Relaxed structures: P-6m2 WN(10-12) on Cmcm TiSi2(010)

4 cells of WN(10-12) on 5 of TiSi2(010), with [14-5-3] along [201]; the film is strained by −1.0% and −2.5% in the plane and +2.0% along its normal. The learned potential PET-MAD placed the film on the substrate, for up to three pairs of terminations. DFT then relaxed up to 6 Å on each side of the interface, with the rest of the substrate held and the rest of the film rigid, and the same atoms of each slab alone.

The interface (40 N, 40 Si, 20 Ti and 40 W atoms), relaxed in r2SCAN+rVV10:
140
Lattice="-7.0448 3.5634 0 -3.5224 -7.1268 0 0 0 38.4" pbc="T T F"
Ti -3.526 -6.236 6.646
Ti -7.048 -2.673 6.646
Ti -3.526 -2.673 6.646
Ti -7.048 0.891 6.646
Ti -3.526 0.891 6.646
Si -5.287 -4.454 6.829
Si -8.809 -0.89 6.829
Si -5.287 -0.89 6.829
Si -1.764 -0.89 6.829
Si -5.287 2.673 6.829
Si -8.807 -2.674 8.557
Si -5.284 -2.674 8.557
Si -1.762 -2.674 8.557
Si -5.284 0.889 8.557
Si -1.762 0.889 8.557
Ti -7.044 -4.457 9.225
Ti -3.522 -4.457 9.225
Ti -7.044 -0.893 9.225
Ti -3.522 -0.893 9.225
Ti -7.044 2.67 9.225
Si -3.522 -6.236 11.179
Si -5.284 -4.454 11.186
Si -7.045 -2.673 11.179
Si -3.522 -2.673 11.179
Si -8.806 -0.891 11.186
Si -5.284 -0.891 11.186
Si -1.761 -0.891 11.186
Si -7.045 0.891 11.179
Si -3.522 0.891 11.179
Si -5.284 2.673 11.186
Ti -8.806 -2.673 13.166
Ti -5.284 -2.673 13.166
Ti -1.761 -2.673 13.166
Ti -5.284 0.891 13.166
Ti -1.761 0.891 13.166
Si -7.061 -4.468 13.734
Si -3.519 -4.466 13.719
Si -7.038 -0.864 13.749
Si -3.518 -0.872 13.757
Si -7.048 2.664 13.788
Si -7.049 -2.679 15.283
Si -3.521 -2.666 15.298
Si -3.508 -6.242 15.353
Si -7.018 0.914 15.409
Si -3.563 0.895 15.361
Ti -5.3 -4.466 15.812
Ti -8.784 -0.88 15.817
Ti -5.276 -0.883 15.855
Ti -1.781 -0.864 16.006
Ti -5.292 2.677 15.979
Si -3.504 -4.412 17.691
Si -5.369 -2.684 17.677
Si -1.864 -2.672 17.841
Si -8.679 -2.605 17.805
Si -7.015 -0.841 17.778
Si -5.16 -6.093 17.865
Si -7.007 -4.502 17.927
Si -3.72 -0.916 18.027
Si -6.651 2.753 18.413
Si -5.365 0.806 18.902
W -3.837 -2.877 19.631
W -3.142 -5.739 19.738
W -1.773 -0.769 19.67
W -6.82 -2.62 19.764
W -7.733 0.163 19.933
W -5.781 -5.195 20.107
N -8.569 -1.57 20.846
N -7.699 -4.227 20.888
N -2.348 -2.461 20.892
N -3.269 0.174 20.884
W -6.148 2.244 21.018
W -5.219 -0.535 21.072
N -6.953 0.431 21.952
N -5.32 -4.966 22.128
N -6.176 -2.246 22.056
N -0.839 -0.533 22.105
W -1.946 -3.821 22.443
W -8.138 -2.904 22.403
W -2.807 -1.15 22.429
W -3.731 1.526 22.425
N -4.571 -0.267 23.21
N -5.466 2.437 23.228
N -2.833 -5.577 23.311
N -3.695 -2.939 23.319
W -4.753 -6.275 23.588
W -5.644 -3.568 23.574
W -6.562 -0.909 23.614
W -7.422 1.725 23.623
N -6.519 -5.361 24.445
N -7.401 -2.687 24.452
N -2.108 -0.918 24.466
N -8.265 -0.021 24.485
W -3.228 -4.253 24.93
W -9.391 -3.348 24.931
W -4.1 -1.597 24.936
W -4.99 1.085 24.937
N -4.099 -6.032 25.746
N -4.979 -3.36 25.746
N -5.86 -0.687 25.746
N -6.741 1.986 25.746
W -6.971 -4.035 26.167
W -1.687 -2.254 26.167
W -7.851 -1.363 26.167
W -2.568 0.419 26.167
N -2.571 -4.035 27.011
N -8.735 -3.144 27.011
N -3.451 -1.362 27.011
N -4.332 1.311 27.011
W -4.571 -4.712 27.435
W -5.452 -2.039 27.435
W -0.168 -0.258 27.435
W -6.332 0.633 27.435
N -6.322 -3.815 28.318
N -1.038 -2.034 28.318
N -7.203 -1.143 28.318
N -1.919 0.639 28.318
W -8.284 -4.479 28.654
W -3.001 -2.697 28.654
W -9.165 -1.806 28.654
W -3.881 -0.025 28.654
N -3.888 -4.48 29.452
N -10.052 -3.589 29.452
N -4.768 -1.808 29.452
N -5.649 0.865 29.452
W -5.907 -5.163 30.015
W -6.788 -2.49 30.015
W -1.504 -0.709 30.015
W -7.668 0.182 30.015
N -7.647 -4.261 30.65
N -2.363 -2.479 30.65
N -8.527 -1.588 30.65
N -3.244 0.193 30.65
W -3.417 -5.811 31.095
W -4.298 -3.138 31.095
W -5.178 -0.465 31.095
W -6.059 2.207 31.095
N -4.933 -4.832 31.834
N -5.813 -2.159 31.834
N -0.53 -0.377 31.834
N -6.694 0.514 31.834

The strained slab of P-6m2 WN(10-12) alone (40 N and 40 W atoms), relaxed in r2SCAN+rVV10:
80
Lattice="-7.0448 3.5634 0 -3.5224 -7.1268 0 0 0 25.6" pbc="T T F"
W -5.778 -5.084 6.867
W -6.659 -2.411 6.867
W -1.375 -0.629 6.867
W -7.539 0.261 6.867
N -7.651 -4.228 7.574
N -2.367 -2.446 7.574
N -8.531 -1.555 7.574
N -3.248 0.226 7.574
W -3.397 -5.764 7.941
W -4.278 -3.091 7.941
W -5.158 -0.418 7.941
W -6.039 2.254 7.941
N -5.098 -4.848 8.798
N -5.978 -2.176 8.798
N -0.695 -0.394 8.798
N -6.859 0.497 8.798
W -8.007 -2.866 9.207
W -2.723 -1.084 9.207
W -8.887 -0.193 9.207
W -3.604 1.589 9.207
N -3.586 -2.857 10.095
N -9.75 -1.966 10.095
N -4.467 -0.184 10.095
N -5.347 2.488 10.096
W -4.678 -6.197 10.492
W -5.558 -3.524 10.492
W -6.439 -0.851 10.492
W -7.319 1.821 10.492
N -6.442 -5.305 11.282
N -7.322 -2.632 11.282
N -2.039 -0.85 11.282
N -8.203 0.04 11.282
W -3.144 -4.2 11.774
W -9.308 -3.309 11.774
W -4.024 -1.528 11.774
W -4.905 1.145 11.774
N -4.021 -5.981 12.616
N -4.902 -3.308 12.616
N -5.782 -0.636 12.616
N -6.663 2.037 12.616
W -6.893 -3.984 13.037
W -1.61 -2.203 13.037
W -7.774 -1.312 13.037
W -2.49 0.47 13.037
N -2.493 -3.983 13.882
N -8.657 -3.092 13.882
N -3.374 -1.311 13.882
N -4.254 1.362 13.882
W -4.494 -4.661 14.306
W -5.374 -1.988 14.306
W -6.255 0.684 14.306
W -7.136 3.357 14.306
N -6.245 -3.764 15.189
N -7.125 -1.092 15.189
N -1.842 0.69 15.189
N -8.006 1.581 15.189
W -8.207 -4.428 15.525
W -2.923 -2.646 15.525
W -9.087 -1.755 15.525
W -3.804 0.027 15.525
N -3.81 -4.429 16.322
N -9.975 -3.538 16.322
N -4.691 -1.757 16.322
N -5.572 0.916 16.322
W -5.83 -5.112 16.885
W -6.71 -2.439 16.885
W -1.427 -0.657 16.885
W -7.591 0.233 16.885
N -7.569 -4.21 17.52
N -2.286 -2.428 17.52
N -8.45 -1.537 17.52
N -3.166 0.244 17.52
W -3.339 -5.759 17.966
W -4.22 -3.087 17.966
W -5.101 -0.414 17.966
W -5.981 2.258 17.966
N -4.855 -4.78 18.704
N -5.736 -2.108 18.704
N -0.452 -0.326 18.704
N -6.617 0.565 18.704

The interface (40 N, 40 Si, 20 Ti and 40 W atoms), relaxed in r2SCAN+rVV10:
140
Lattice="-7.0448 3.5634 0 -3.5224 -7.1268 0 0 0 40.32" pbc="T T F"
Si -8.805 -2.675 7.38
Si -5.283 -2.675 7.38
Si -1.76 -2.675 7.38
Si -5.283 0.889 7.38
Si -1.76 0.889 7.38
Ti -7.045 -4.455 7.97
Ti -3.522 -4.455 7.97
Ti -7.045 -0.892 7.97
Ti -3.522 -0.892 7.97
Ti -7.045 2.671 7.97
Si -3.52 -6.234 9.922
Si -8.805 -4.452 9.944
Si -5.282 -4.452 9.944
Si -7.043 -2.67 9.922
Si -3.52 -2.67 9.922
Si -8.805 -0.889 9.944
Si -5.282 -0.889 9.944
Si -1.76 -0.889 9.944
Si -7.043 0.893 9.922
Si -3.52 0.893 9.922
Ti -8.806 -2.672 11.939
Ti -5.284 -2.672 11.939
Ti -1.761 -2.672 11.939
Ti -5.284 0.891 11.939
Ti -1.761 0.891 11.939
Si -7.045 -4.454 12.511
Si -3.522 -4.454 12.511
Si -7.045 -0.891 12.511
Si -3.522 -0.891 12.511
Si -7.045 2.673 12.511
Si -3.522 -6.236 14.088
Si -7.045 -2.673 14.088
Si -3.522 -2.673 14.088
Si -7.045 0.891 14.088
Si -3.522 0.891 14.088
Ti -5.287 -4.453 14.634
Ti -8.799 -0.896 14.648
Ti -5.28 -0.885 14.639
Ti -5.283 2.665 14.644
Ti -1.762 -0.887 14.656
Si -3.528 -4.454 16.637
Si -8.816 -2.674 16.647
Si -5.258 -2.675 16.631
Si -1.741 -2.684 16.638
Si -5.299 -6.222 16.651
Si -7.05 -4.437 16.661
Si -7.03 -0.911 16.653
Si -3.523 -0.886 16.671
Si -5.275 0.895 16.662
Si -7.043 2.676 16.677
Ti -3.564 -6.216 18.611
Ti -7.014 -2.685 18.601
Ti -3.486 -2.708 18.552
Ti -6.994 0.835 18.633
Ti -3.555 0.984 18.668
Si -8.809 -0.906 19.121
Si -1.816 -0.896 19.08
Si -5.089 -4.444 19.497
Si -8.93 -4.263 19.584
Si -5.188 -1.102 19.695
W -6.806 -3.923 21.095
W -1.204 -2.166 21.118
W -7.354 -1.161 21.103
W -2.186 0.583 21.058
W -5.483 0.954 21.073
W -4.207 -4.51 21.921
N -2.181 -3.848 22.014
N -8.356 -2.919 22.078
N -2.996 -1.165 22.073
N -3.842 1.467 22.1
W -4.968 -1.753 22.241
W -10.232 -3.703 22.258
N -4.913 -6.252 23.138
N -5.808 -3.616 23.092
N -7.631 1.723 23.235
N -6.753 -0.989 23.267
W -7.836 -4.297 23.617
W -2.555 -2.506 23.598
W -8.732 -1.606 23.588
W -3.411 0.166 23.614
N -9.586 -3.41 24.379
N -4.299 -1.597 24.387
N -3.401 -4.277 24.515
N -5.167 1.062 24.53
W -5.344 -4.938 24.777
W -6.263 -2.303 24.796
W -0.987 -0.496 24.794
W -7.1 0.405 24.767
N -7.095 -4.057 25.626
N -1.82 -2.265 25.633
N -7.989 -1.389 25.626
N -2.691 0.414 25.627
W -2.928 -5.627 26.123
W -3.821 -2.929 26.119
W -4.695 -0.285 26.125
W -5.587 2.406 26.13
N -4.694 -4.726 26.934
N -5.575 -2.053 26.934
N -0.291 -0.272 26.934
N -6.455 0.619 26.934
W -6.685 -5.402 27.355
W -7.566 -2.729 27.355
W -2.283 -0.948 27.355
W -8.447 -0.057 27.355
N -8.45 -4.51 28.2
N -3.166 -2.728 28.2
N -9.33 -1.837 28.2
N -4.046 -0.056 28.2
W -4.286 -6.078 28.623
W -5.167 -3.406 28.623
W -6.047 -0.733 28.623
W -6.928 1.939 28.623
N -6.037 -5.182 29.507
N -6.917 -2.509 29.507
N -1.634 -0.727 29.507
N -7.798 0.163 29.507
W -2.715 -4.063 29.843
W -8.879 -3.172 29.843
W -3.596 -1.391 29.843
W -4.476 1.282 29.843
N -3.603 -5.847 30.64
N -4.483 -3.174 30.64
N -5.364 -0.502 30.64
N -6.244 2.171 30.64
W -6.502 -3.857 31.203
W -1.219 -2.075 31.203
W -7.383 -1.184 31.203
W -2.099 0.598 31.203
N -2.078 -3.846 31.838
N -8.242 -2.955 31.838
N -2.959 -1.173 31.838
N -3.839 1.499 31.838
W -4.012 -4.504 32.284
W -10.176 -3.614 32.284
W -4.893 -1.832 32.284
W -5.773 0.841 32.284
N -4.648 -6.198 33.022
N -5.528 -3.525 33.022
N -6.409 -0.853 33.022
N -7.289 1.82 33.022

The interface (40 N, 40 Si, 20 Ti and 40 W atoms), relaxed in r2SCAN+rVV10:
140
Lattice="-7.0448 3.5634 0 -3.5224 -7.1268 0 0 0 38.4" pbc="T T F"
Si -3.527 -6.234 6.606
Si -8.808 -4.448 6.622
Si -5.286 -4.448 6.622
Si -7.049 -2.671 6.606
Si -3.527 -2.671 6.606
Si -8.808 -0.885 6.622
Si -5.286 -0.885 6.622
Si -1.763 -0.885 6.622
Si -7.049 0.892 6.606
Si -3.527 0.892 6.606
Ti -8.809 -2.671 8.636
Ti -5.286 -2.671 8.636
Ti -1.764 -2.672 8.636
Ti -5.286 0.892 8.636
Ti -1.764 0.892 8.636
Si -7.048 -4.452 9.123
Si -3.525 -4.452 9.123
Si -7.048 -0.889 9.123
Si -3.525 -0.889 9.123
Si -7.048 2.674 9.123
Si -3.523 -6.236 10.741
Si -7.045 -2.673 10.741
Si -3.523 -2.673 10.741
Si -7.045 0.89 10.741
Si -3.523 0.89 10.741
Ti -5.284 -4.454 11.36
Ti -8.806 -0.891 11.36
Ti -5.284 -0.891 11.36
Ti -1.761 -0.891 11.36
Ti -5.284 2.673 11.36
Si -5.282 -2.668 13.343
Si -1.78 -2.68 13.344
Si -1.769 0.883 13.34
Si -3.541 -4.471 13.358
Si -7.042 -4.446 13.361
Si -8.813 -2.679 13.355
Si -7.046 -0.894 13.355
Si -3.526 -0.894 13.354
Si -5.279 0.884 13.354
Si -7.054 2.656 13.36
Ti -3.57 -6.267 15.349
Ti -7.029 -2.679 15.322
Ti -3.555 -2.666 15.321
Ti -7.09 0.875 15.287
Ti -3.462 0.878 15.312
Si -8.887 -0.889 15.912
Si -5.29 -4.493 16.04
Si -1.793 -0.922 16.023
Si -5.268 2.582 15.985
Si -5.201 -0.781 16.094
Si -8.857 -2.641 17.51
Si -5.348 -2.717 17.568
Si -1.753 -2.699 17.602
Ti -7.028 -0.897 17.74
Si -1.857 0.84 17.759
Ti -6.931 2.56 17.906
Ti -7.189 -4.426 18.008
Ti -3.566 -4.428 18.192
Ti -3.629 -1.065 18.32
Si -5.275 0.819 18.808
W -6.439 -2.226 19.927
W -7.508 0.48 19.924
W -5.532 -4.903 20.001
W -1.206 -0.325 19.983
N -7.389 -3.94 20.76
N -2.132 -2.115 20.864
N -8.26 -1.313 20.856
N -2.966 0.506 20.947
W -5.844 2.468 20.854
W -4.047 -2.809 21.113
W -4.911 -0.157 21.122
W -3.136 -5.519 21.2
N -5.763 -1.924 22.028
N -0.449 -0.159 22.033
N -6.644 0.768 21.962
N -4.879 -4.572 22.055
W -6.902 -5.246 22.436
W -7.766 -2.604 22.429
W -8.639 0.086 22.434
W -2.47 -0.812 22.467
N -8.621 -4.366 23.347
N -3.343 -2.592 23.288
N -9.501 -1.693 23.294
N -4.23 0.09 23.278
W -4.441 -5.927 23.687
W -5.308 -3.254 23.689
W -6.193 -0.58 23.66
W -7.037 2.101 23.654
N -6.173 -5.027 24.49
N -7.049 -2.347 24.478
N -1.763 -0.577 24.499
N -7.921 0.323 24.457
W -2.87 -3.928 24.981
W -9.033 -3.043 24.989
W -3.769 -1.248 24.966
W -4.65 1.413 24.981
N -3.764 -5.714 25.804
N -4.645 -3.041 25.804
N -5.526 -0.369 25.804
N -6.406 2.304 25.804
W -6.636 -3.717 26.225
W -1.353 -1.936 26.225
W -7.517 -1.045 26.225
W -2.233 0.737 26.225
N -2.236 -3.716 27.07
N -8.4 -2.825 27.07
N -3.117 -1.044 27.07
N -3.997 1.629 27.07
W -4.237 -4.394 27.494
W -10.401 -3.503 27.494
W -5.117 -1.721 27.494
W -5.998 0.951 27.494
N -5.107 -6.17 28.377
N -5.988 -3.497 28.377
N -6.868 -0.825 28.377
N -7.749 1.848 28.377
W -7.95 -4.161 28.713
W -2.666 -2.379 28.713
W -8.83 -1.488 28.713
W -3.547 0.294 28.713
N -3.553 -4.162 29.51
N -9.717 -3.271 29.51
N -4.434 -1.49 29.51
N -5.314 1.183 29.51
W -5.572 -4.845 30.074
W -6.453 -2.172 30.074
W -1.169 -0.39 30.074
W -7.334 0.5 30.074
N -7.312 -3.943 30.709
N -2.029 -2.161 30.709
N -8.193 -1.27 30.709
N -2.909 0.511 30.709
W -3.082 -5.492 31.154
W -3.963 -2.82 31.154
W -4.844 -0.147 31.154
W -5.724 2.525 31.154
N -4.598 -4.513 31.892
N -5.479 -1.841 31.892
N -0.195 -0.059 31.892
N -6.359 0.832 31.892
